Relaxed structures from a DFT study of Ta (Im-3m); under a constant hydrostatic pressure of 8 GPa, in tension along [111]

They can include metastable forms, forms that only their symmetry keeps from distorting, and reference structures, such as a clean host or a free molecule. Many lattices were held, and may come from another functional.

The crystal (Ta), relaxed in r2SCAN with its tensile strain held at 1% and its other strains free, under a hydrostatic pressure of 8 GPa:
{"group": "R-3m", "cell": {"a": 4.598, "c": 2.853}, "sites": [["Ta", "3a", 0, 0, 0]]}

The crystal (Ta), relaxed in r2SCAN with its tensile strain held at 2.5% and its other strains free, under a hydrostatic pressure of 8 GPa:
{"group": "R-3m", "cell": {"a": 4.577, "c": 2.896}, "sites": [["Ta", "3a", 0, 0, 0]]}

The crystal (Ta), relaxed in r2SCAN with its tensile strain held at 5% and its other strains free, under a hydrostatic pressure of 8 GPa:
{"group": "R-3m", "cell": {"a": 4.54, "c": 2.966}, "sites": [["Ta", "3a", 0, 0, 0]]}

The crystal (Ta), relaxed in r2SCAN with its tensile strain held at 7.5% and its other strains free, under a hydrostatic pressure of 8 GPa:
{"group": "R-3m", "cell": {"a": 4.501, "c": 3.037}, "sites": [["Ta", "3a", 0, 0, 0]]}

The crystal (Ta), relaxed in r2SCAN with its tensile strain held at 10% and its other strains free, under a hydrostatic pressure of 8 GPa:
{"group": "R-3m", "cell": {"a": 4.454, "c": 3.108}, "sites": [["Ta", "3a", 0, 0, 0]]}

The crystal (Ta), relaxed in r2SCAN with its tensile strain held at 12.5% and its other strains free, under a hydrostatic pressure of 8 GPa:
{"group": "R-3m", "cell": {"a": 4.421, "c": 3.178}, "sites": [["Ta", "3a", 0, 0, 0]]}

The crystal (Ta), relaxed in r2SCAN with its tensile strain held at 8.75% and its other strains free, under a hydrostatic pressure of 8 GPa:
{"group": "R-3m", "cell": {"a": 4.477, "c": 3.072}, "sites": [["Ta", "3a", 0, 0, 0]]}

The crystal (Ta), relaxed in r2SCAN with its tensile strain held at 15% and its other strains free, under a hydrostatic pressure of 8 GPa:
{"group": "R-3m", "cell": {"a": 4.393, "c": 3.249}, "sites": [["Ta", "3a", 0, 0, 0]]}

The crystal (Ta), relaxed in r2SCAN with its tensile strain held at 17.5% and its other strains free, under a hydrostatic pressure of 8 GPa:
{"group": "R-3m", "cell": {"a": 4.368, "c": 3.32}, "sites": [["Ta", "3a", 0, 0, 0]]}

The crystal (Ta), relaxed in r2SCAN with its tensile strain held at 20% and its other strains free, under a hydrostatic pressure of 8 GPa:
{"group": "R-3m", "cell": {"a": 4.344, "c": 3.39}, "sites": [["Ta", "3a", 0, 0, 0]]}

The crystal (Ta), relaxed in r2SCAN with its tensile strain held at 22.5% and its other strains free, under a hydrostatic pressure of 8 GPa:
{"group": "R-3m", "cell": {"a": 4.323, "c": 3.461}, "sites": [["Ta", "3a", 0, 0, 0]]}

The crystal (Ta), relaxed in r2SCAN with its tensile strain held at 25% and its other strains free, under a hydrostatic pressure of 8 GPa:
{"group": "R-3m", "cell": {"a": 4.301, "c": 3.532}, "sites": [["Ta", "3a", 0, 0, 0]]}

The crystal (Ta), relaxed in r2SCAN with its tensile strain held at 27.5% and its other strains free, under a hydrostatic pressure of 8 GPa:
{"group": "R-3m", "cell": {"a": 4.282, "c": 3.602}, "sites": [["Ta", "3a", 0, 0, 0]]}

The crystal (Ta), relaxed in r2SCAN with its tensile strain held at 30% and its other strains free, under a hydrostatic pressure of 8 GPa:
{"group": "R-3m", "cell": {"a": 4.262, "c": 3.673}, "sites": [["Ta", "3a", 0, 0, 0]]}

The crystal (Ta), relaxed in r2SCAN with its tensile strain held at 32.5% and its other strains free, under a hydrostatic pressure of 8 GPa:
{"group": "R-3m", "cell": {"a": 4.24, "c": 3.743}, "sites": [["Ta", "3a", 0, 0, 0]]}

The crystal (Ta), relaxed in r2SCAN with its tensile strain held at 35% and its other strains free, under a hydrostatic pressure of 8 GPa:
{"group": "R-3m", "cell": {"a": 4.219, "c": 3.814}, "sites": [["Ta", "3a", 0, 0, 0]]}

The crystal (Ta), relaxed in r2SCAN with its tensile strain held at 40% and its other strains free, under a hydrostatic pressure of 8 GPa:
{"group": "R-3m", "cell": {"a": 4.171, "c": 3.955}, "sites": [["Ta", "3a", 0, 0, 0]]}

The crystal (Ta), relaxed in r2SCAN with its tensile strain held at 37.5% and its other strains free, under a hydrostatic pressure of 8 GPa:
{"group": "R-3m", "cell": {"a": 4.197, "c": 3.885}, "sites": [["Ta", "3a", 0, 0, 0]]}

The crystal (Ta), relaxed in PBEsol with its tensile strain held at 1% and its other strains free, under a hydrostatic pressure of 8 GPa:
{"group": "R-3m", "cell": {"a": 4.568, "c": 2.835}, "sites": [["Ta", "3a", 0, 0, 0]]}

The crystal (Ta), relaxed in PBEsol with its tensile strain held at 2.5% and its other strains free, under a hydrostatic pressure of 8 GPa:
{"group": "R-3m", "cell": {"a": 4.546, "c": 2.877}, "sites": [["Ta", "3a", 0, 0, 0]]}

The crystal (Ta), relaxed in PBEsol with its tensile strain held at 5% and its other strains free, under a hydrostatic pressure of 8 GPa:
{"group": "R-3m", "cell": {"a": 4.509, "c": 2.947}, "sites": [["Ta", "3a", 0, 0, 0]]}

The crystal (Ta), relaxed in PBEsol with its tensile strain held at 7.5% and its other strains free, under a hydrostatic pressure of 8 GPa:
{"group": "R-3m", "cell": {"a": 4.468, "c": 3.018}, "sites": [["Ta", "3a", 0, 0, 0]]}

The crystal (Ta), relaxed in PBEsol with its tensile strain held at 10% and its other strains free, under a hydrostatic pressure of 8 GPa:
{"group": "R-3m", "cell": {"a": 4.426, "c": 3.088}, "sites": [["Ta", "3a", 0, 0, 0]]}

The crystal (Ta), relaxed in PBEsol with its tensile strain held at 12.5% and its other strains free, under a hydrostatic pressure of 8 GPa:
{"group": "R-3m", "cell": {"a": 4.395, "c": 3.158}, "sites": [["Ta", "3a", 0, 0, 0]]}

The crystal (Ta), relaxed in PBEsol with its tensile strain held at 15% and its other strains free, under a hydrostatic pressure of 8 GPa:
{"group": "R-3m", "cell": {"a": 4.367, "c": 3.228}, "sites": [["Ta", "3a", 0, 0, 0]]}

The crystal (Ta), relaxed in PBEsol with its tensile strain held at 17.5% and its other strains free, under a hydrostatic pressure of 8 GPa:
{"group": "R-3m", "cell": {"a": 4.341, "c": 3.298}, "sites": [["Ta", "3a", 0, 0, 0]]}

The crystal (Ta), relaxed in PBEsol with its tensile strain held at 20% and its other strains free, under a hydrostatic pressure of 8 GPa:
{"group": "R-3m", "cell": {"a": 4.318, "c": 3.368}, "sites": [["Ta", "3a", 0, 0, 0]]}

The crystal (Ta), relaxed in PBEsol with its tensile strain held at 22.5% and its other strains free, under a hydrostatic pressure of 8 GPa:
{"group": "R-3m", "cell": {"a": 4.297, "c": 3.439}, "sites": [["Ta", "3a", 0, 0, 0]]}

The crystal (Ta), relaxed in PBEsol with its tensile strain held at 25% and its other strains free, under a hydrostatic pressure of 8 GPa:
{"group": "R-3m", "cell": {"a": 4.276, "c": 3.509}, "sites": [["Ta", "3a", 0, 0, 0]]}

The crystal (Ta), relaxed in PBEsol with its tensile strain held at 27.5% and its other strains free, under a hydrostatic pressure of 8 GPa:
{"group": "R-3m", "cell": {"a": 4.256, "c": 3.579}, "sites": [["Ta", "3a", 0, 0, 0]]}

The crystal (Ta), relaxed in PBEsol with its tensile strain held at 30% and its other strains free, under a hydrostatic pressure of 8 GPa:
{"group": "R-3m", "cell": {"a": 4.237, "c": 3.649}, "sites": [["Ta", "3a", 0, 0, 0]]}

The crystal (Ta), relaxed in PBEsol with its tensile strain held at 32.5% and its other strains free, under a hydrostatic pressure of 8 GPa:
{"group": "R-3m", "cell": {"a": 4.215, "c": 3.719}, "sites": [["Ta", "3a", 0, 0, 0]]}

The crystal (Ta), relaxed in PBEsol with its tensile strain held at 37.5% and its other strains free, under a hydrostatic pressure of 8 GPa:
{"group": "R-3m", "cell": {"a": 4.167, "c": 3.86}, "sites": [["Ta", "3a", 0, 0, 0]]}

The crystal (Ta), relaxed in PBEsol with its tensile strain held at 40% and its other strains free, under a hydrostatic pressure of 8 GPa:
{"group": "R-3m", "cell": {"a": 4.135, "c": 3.93}, "sites": [["Ta", "3a", 0, 0, 0]]}

The crystal (Ta), relaxed in PBEsol with its tensile strain held at 35% and its other strains free, under a hydrostatic pressure of 8 GPa:
{"group": "R-3m", "cell": {"a": 4.192, "c": 3.789}, "sites": [["Ta", "3a", 0, 0, 0]]}

The crystal (Ta), relaxed in RPBE with its tensile strain held at 1% and its other strains free, under a hydrostatic pressure of 8 GPa:
{"group": "R-3m", "cell": {"a": 4.643, "c": 2.881}, "sites": [["Ta", "3a", 0, 0, 0]]}

The crystal (Ta), relaxed in RPBE with its tensile strain held at 2.5% and its other strains free, under a hydrostatic pressure of 8 GPa:
{"group": "R-3m", "cell": {"a": 4.621, "c": 2.924}, "sites": [["Ta", "3a", 0, 0, 0]]}

The crystal (Ta), relaxed in RPBE with its tensile strain held at 5% and its other strains free, under a hydrostatic pressure of 8 GPa:
{"group": "R-3m", "cell": {"a": 4.585, "c": 2.995}, "sites": [["Ta", "3a", 0, 0, 0]]}

The crystal (Ta), relaxed in RPBE with its tensile strain held at 7.5% and its other strains free, under a hydrostatic pressure of 8 GPa:
{"group": "R-3m", "cell": {"a": 4.546, "c": 3.066}, "sites": [["Ta", "3a", 0, 0, 0]]}

The crystal (Ta), relaxed in RPBE with its tensile strain held at 10% and its other strains free, under a hydrostatic pressure of 8 GPa:
{"group": "R-3m", "cell": {"a": 4.501, "c": 3.137}, "sites": [["Ta", "3a", 0, 0, 0]]}

The crystal (Ta), relaxed in RPBE with its tensile strain held at 12.5% and its other strains free, under a hydrostatic pressure of 8 GPa:
{"group": "R-3m", "cell": {"a": 4.468, "c": 3.209}, "sites": [["Ta", "3a", 0, 0, 0]]}

The crystal (Ta), relaxed in RPBE with its tensile strain held at 8.75% and its other strains free, under a hydrostatic pressure of 8 GPa:
{"group": "R-3m", "cell": {"a": 4.523, "c": 3.102}, "sites": [["Ta", "3a", 0, 0, 0]]}

The crystal (Ta), relaxed in RPBE with its tensile strain held at 15% and its other strains free, under a hydrostatic pressure of 8 GPa:
{"group": "R-3m", "cell": {"a": 4.44, "c": 3.28}, "sites": [["Ta", "3a", 0, 0, 0]]}

The crystal (Ta), relaxed in RPBE with its tensile strain held at 17.5% and its other strains free, under a hydrostatic pressure of 8 GPa:
{"group": "R-3m", "cell": {"a": 4.415, "c": 3.351}, "sites": [["Ta", "3a", 0, 0, 0]]}

The crystal (Ta), relaxed in RPBE with its tensile strain held at 20% and its other strains free, under a hydrostatic pressure of 8 GPa:
{"group": "R-3m", "cell": {"a": 4.391, "c": 3.423}, "sites": [["Ta", "3a", 0, 0, 0]]}

The crystal (Ta), relaxed in RPBE with its tensile strain held at 22.5% and its other strains free, under a hydrostatic pressure of 8 GPa:
{"group": "R-3m", "cell": {"a": 4.37, "c": 3.494}, "sites": [["Ta", "3a", 0, 0, 0]]}

The crystal (Ta), relaxed in RPBE with its tensile strain held at 25% and its other strains free, under a hydrostatic pressure of 8 GPa:
{"group": "R-3m", "cell": {"a": 4.349, "c": 3.565}, "sites": [["Ta", "3a", 0, 0, 0]]}

The crystal (Ta), relaxed in RPBE with its tensile strain held at 27.5% and its other strains free, under a hydrostatic pressure of 8 GPa:
{"group": "R-3m", "cell": {"a": 4.327, "c": 3.637}, "sites": [["Ta", "3a", 0, 0, 0]]}

The crystal (Ta), relaxed in RPBE with its tensile strain held at 30% and its other strains free, under a hydrostatic pressure of 8 GPa:
{"group": "R-3m", "cell": {"a": 4.309, "c": 3.708}, "sites": [["Ta", "3a", 0, 0, 0]]}

The crystal (Ta), relaxed in RPBE with its tensile strain held at 32.5% and its other strains free, under a hydrostatic pressure of 8 GPa:
{"group": "R-3m", "cell": {"a": 4.286, "c": 3.779}, "sites": [["Ta", "3a", 0, 0, 0]]}

The crystal (Ta), relaxed in RPBE with its tensile strain held at 37.5% and its other strains free, under a hydrostatic pressure of 8 GPa:
{"group": "R-3m", "cell": {"a": 4.241, "c": 3.922}, "sites": [["Ta", "3a", 0, 0, 0]]}

The crystal (Ta), relaxed in RPBE with its tensile strain held at 40% and its other strains free, under a hydrostatic pressure of 8 GPa:
{"group": "R-3m", "cell": {"a": 4.211, "c": 3.993}, "sites": [["Ta", "3a", 0, 0, 0]]}

The crystal (Ta), relaxed in RPBE with its tensile strain held at 35% and its other strains free, under a hydrostatic pressure of 8 GPa:
{"group": "R-3m", "cell": {"a": 4.264, "c": 3.851}, "sites": [["Ta", "3a", 0, 0, 0]]}
